Relaxed surfaces of Cu2BeSnS4 (I-42m)

Miller indices refer to the conventional cell with roughly a = 5.3 Å, c = 10.7 Å. A slab's termination, or an adsorbate's site, needn't be the most stable one. Unless it was free, the lattice is the bulk crystal's, which may come from another functional.

A (100) slab (4 Be, 8 Cu, 16 S and 4 Sn atoms), relaxed in r2SCAN:
32
Lattice="5.2186 0 0 0 10.8606 0 0 0 24.4607" pbc="T T F"
S 3.488 0.668 7.193
S 1.832 10.082 7.214
Be 0.052 10.839 8.315
Sn 4.554 6.192 8.386
Cu 2.972 2.243 8.649
Cu 2.451 8.459 8.622
S 1.039 1.424 9.555
S 3.721 4.104 9.641
S 1.536 6.686 9.617
S 4.256 9.434 9.583
Sn 2.608 10.842 10.836
Cu 5.056 2.768 10.92
Be 2.562 5.303 10.92
Cu 0.125 7.946 10.888
S 1.349 4.015 12.098
S 3.818 6.701 12.059
S 1.26 9.445 12.328
S 4.01 1.271 12.367
Cu 2.484 2.515 13.538
Cu 2.772 8.198 13.505
Be 0.047 10.733 13.506
Sn 0.001 5.411 13.589
S 1.074 1.255 14.808
S 3.572 4.004 14.843
S 4.107 9.534 14.785
S 1.571 6.855 14.871
Cu 0.158 3.029 15.804
Cu 4.856 7.673 15.777
Sn 3.274 0.761 16.04
Be 2.557 5.408 16.11
S 0.777 4.652 17.211
S 4.34 6.099 17.232

A (100) slab (6 Be, 12 Cu, 24 S and 6 Sn atoms), relaxed in r2SCAN with the first 20 atoms held:
48
Lattice="5.2186 0 0 0 10.8606 0 0 0 29.6793" pbc="T T F"
S 1.433 4.1 12.102
S 3.786 6.761 12.102
S 4.042 1.33 12.359
S 1.176 9.53 12.359
Be 0 0 13.535
Cu 2.609 2.715 13.535
Sn 0 5.43 13.535
Cu 2.609 8.145 13.535
S 1.176 1.33 14.711
S 4.042 9.53 14.711
S 3.786 4.1 14.968
S 1.433 6.761 14.968
Sn 2.609 0 16.144
Cu 0 2.715 16.144
Be 2.609 5.43 16.144
Cu 0 8.145 16.144
S 1.433 4.1 17.321
S 3.786 6.761 17.321
S 4.042 1.33 17.577
S 1.176 9.53 17.577
S 3.503 0.745 7.207
S 1.834 10.167 7.215
Be 0.057 0.052 8.336
Sn 4.58 6.266 8.389
Cu 2.429 8.548 8.623
Cu 2.991 2.321 8.667
S 1.069 1.485 9.578
S 1.538 6.772 9.637
S 4.237 9.499 9.597
S 3.765 4.179 9.653
Sn 2.596 0.03 10.885
Cu 5.102 2.849 10.944
Be 2.592 5.389 10.906
Cu 0.089 8.003 10.908
Cu 2.726 8.279 18.736
Cu 2.52 2.573 18.771
Sn 0.013 5.461 18.794
Be 0.017 10.819 18.773
S 1.071 1.342 20.042
S 4.062 9.609 20.027
S 3.591 4.069 20.082
S 1.54 6.916 20.101
Cu 4.837 7.751 21.012
Cu 0.181 3.118 21.056
Sn 3.248 0.836 21.291
Be 2.553 5.482 21.343
S 0.776 4.737 22.464
S 4.325 6.175 22.472
